Relaxed structures: P63/mmc Hf(10-10) on I4/mcm CoSn2(101)

5 cells of Hf(10-10) on 3 of CoSn2(101), with [2-423] along [10-1]; the film is strained by +2.8% and −4.7% in the plane and +0.5% along its normal. The learned potential PET-MAD placed the film on the substrate, for up to three pairs of terminations. DFT then relaxed up to 6 Å on each side of the interface, with the rest of the substrate held and the rest of the film rigid, and the same atoms of each slab alone.

The interface (Co18Hf50Sn36), relaxed in r2SCAN+rVV10:
104
Lattice="6.6152 5.013 0 -9.0059 5.013 0 0 0 38.4" pbc="T T F"
Sn -5.229 5.584 6.997
Sn -0.022 5.584 6.997
Sn 5.185 5.584 6.997
Sn -2.911 3.283 7.48
Sn 2.296 3.283 7.48
Sn -1.503 8.296 7.48
Co -7.82 5.837 7.554
Co -2.613 5.837 7.554
Co 2.594 5.837 7.554
Sn -0.23 2.545 8.979
Sn -4.029 7.558 8.979
Sn 1.178 7.558 8.979
Co -4.104 4.798 9.456
Co 1.103 4.799 9.456
Co 6.31 4.799 9.456
Sn -6.675 5.441 9.759
Sn -1.468 5.442 9.759
Sn 3.739 5.442 9.759
Sn -2.885 3.067 11.054
Sn 2.322 3.068 11.054
Sn -1.477 8.081 11.054
Co -5.496 3.729 11.451
Co -0.289 3.729 11.451
Co 4.918 3.729 11.451
Sn -0.341 1.067 11.752
Sn -4.14 6.08 11.752
Sn 1.067 6.08 11.752
Sn -1.602 5.345 13.134
Sn 3.593 5.339 13.143
Sn -6.818 5.354 13.146
Co -1.668 2.666 13.465
Co -5.47 7.664 13.513
Co -0.263 7.697 13.484
Sn -4.271 3.335 13.809
Sn 0.939 3.331 13.817
Sn -2.869 8.299 13.816
Sn -0.517 0.945 15.08
Sn -4.316 5.939 15.24
Sn 0.943 5.971 15.193
Co -1.638 6.604 15.481
Co 3.512 6.667 15.473
Co 2.092 1.621 15.569
Sn -6.898 3.943 15.905
Sn -1.79 3.947 15.886
Sn 3.43 3.919 15.95
Sn 0.669 3.102 17.247
Sn -2.879 8.066 17.202
Co 0.564 0.458 17.414
Sn -4.371 3.069 17.483
Co -3.017 5.482 17.6
Co 2.168 5.485 17.585
Sn -1.912 1.246 17.78
Sn -0.46 6.345 17.883
Sn -5.824 6.426 17.941
Hf -1.55 4.022 19.217
Hf -7.426 4.195 19.272
Hf 4.779 3.896 19.547
Hf 1.783 4.229 19.656
Hf -4.352 4.684 19.813
Hf -0.028 1.627 20.106
Hf -3.071 1.759 20.43
Hf -2.384 6.751 20.41
Hf 0.575 6.793 20.562
Hf -6.056 6.785 20.784
Hf 0.196 4.155 22.172
Hf -2.806 4.269 22.247
Hf -2.456 9.324 22.15
Hf -6.04 4.24 22.323
Hf 3.399 4.321 22.304
Hf -4.174 6.788 23.124
Hf -1.496 1.748 23.226
Hf -1.091 6.788 23.249
Hf 2.006 6.785 23.244
Hf 1.649 1.781 23.339
Hf -7.549 4.268 25.042
Hf -4.424 4.268 25.042
Hf -1.3 4.268 25.042
Hf 1.824 4.268 25.042
Hf 4.948 4.268 25.042
Hf -3.047 1.762 26.003
Hf 0.077 1.762 26.003
Hf -5.804 6.775 26.003
Hf -2.68 6.775 26.003
Hf 0.444 6.775 26.003
Hf -5.993 4.27 27.798
Hf -2.869 4.27 27.798
Hf 0.255 4.27 27.798
Hf 3.379 4.27 27.798
Hf -2.502 9.283 27.798
Hf -1.491 1.768 28.802
Hf 1.634 1.768 28.802
Hf -4.248 6.781 28.802
Hf -1.124 6.781 28.802
Hf 2 6.781 28.802
Hf -7.558 4.273 30.544
Hf -4.434 4.273 30.544
Hf -1.309 4.273 30.544
Hf 1.815 4.273 30.544
Hf 4.939 4.273 30.544
Hf -3.056 1.772 31.484
Hf 0.068 1.772 31.484
Hf -5.814 6.785 31.484
Hf -2.69 6.785 31.484
Hf 0.435 6.785 31.484

The strained slab of P63/mmc Hf(10-10) alone (Hf50), relaxed in r2SCAN+rVV10:
50
Lattice="6.6152 5.013 0 -9.0059 5.013 0 0 0 25.6" pbc="T T F"
Hf -7.558 4.278 6.891
Hf -4.43 4.282 6.89
Hf -1.308 4.28 6.891
Hf 1.815 4.279 6.89
Hf 4.944 4.283 6.89
Hf -3.056 1.769 7.785
Hf 0.069 1.77 7.785
Hf -5.813 6.782 7.785
Hf -2.689 6.782 7.785
Hf 0.436 6.782 7.785
Hf -5.993 4.275 9.531
Hf -2.869 4.275 9.533
Hf 0.255 4.275 9.533
Hf 3.379 4.275 9.531
Hf -2.503 9.288 9.532
Hf -1.492 1.768 10.523
Hf 1.632 1.768 10.524
Hf -4.25 6.781 10.524
Hf -1.125 6.781 10.524
Hf 2 6.781 10.524
Hf -7.554 4.274 12.325
Hf -4.43 4.274 12.325
Hf -1.305 4.274 12.325
Hf 1.819 4.274 12.325
Hf 4.943 4.274 12.325
Hf -3.052 1.768 13.286
Hf 0.072 1.768 13.286
Hf -5.81 6.781 13.286
Hf -2.685 6.781 13.286
Hf 0.439 6.781 13.286
Hf -5.999 4.275 15.08
Hf -2.874 4.275 15.08
Hf 0.25 4.275 15.08
Hf 3.374 4.275 15.08
Hf -2.508 9.288 15.08
Hf -1.496 1.773 16.085
Hf 1.628 1.773 16.085
Hf -4.253 6.786 16.085
Hf -1.129 6.786 16.085
Hf 1.995 6.786 16.085
Hf -7.563 4.279 17.827
Hf -4.439 4.279 17.827
Hf -1.315 4.279 17.827
Hf 1.81 4.279 17.827
Hf 4.934 4.279 17.827
Hf -3.062 1.778 18.767
Hf 0.063 1.778 18.767
Hf -5.819 6.791 18.767
Hf -2.695 6.791 18.767
Hf 0.429 6.791 18.767
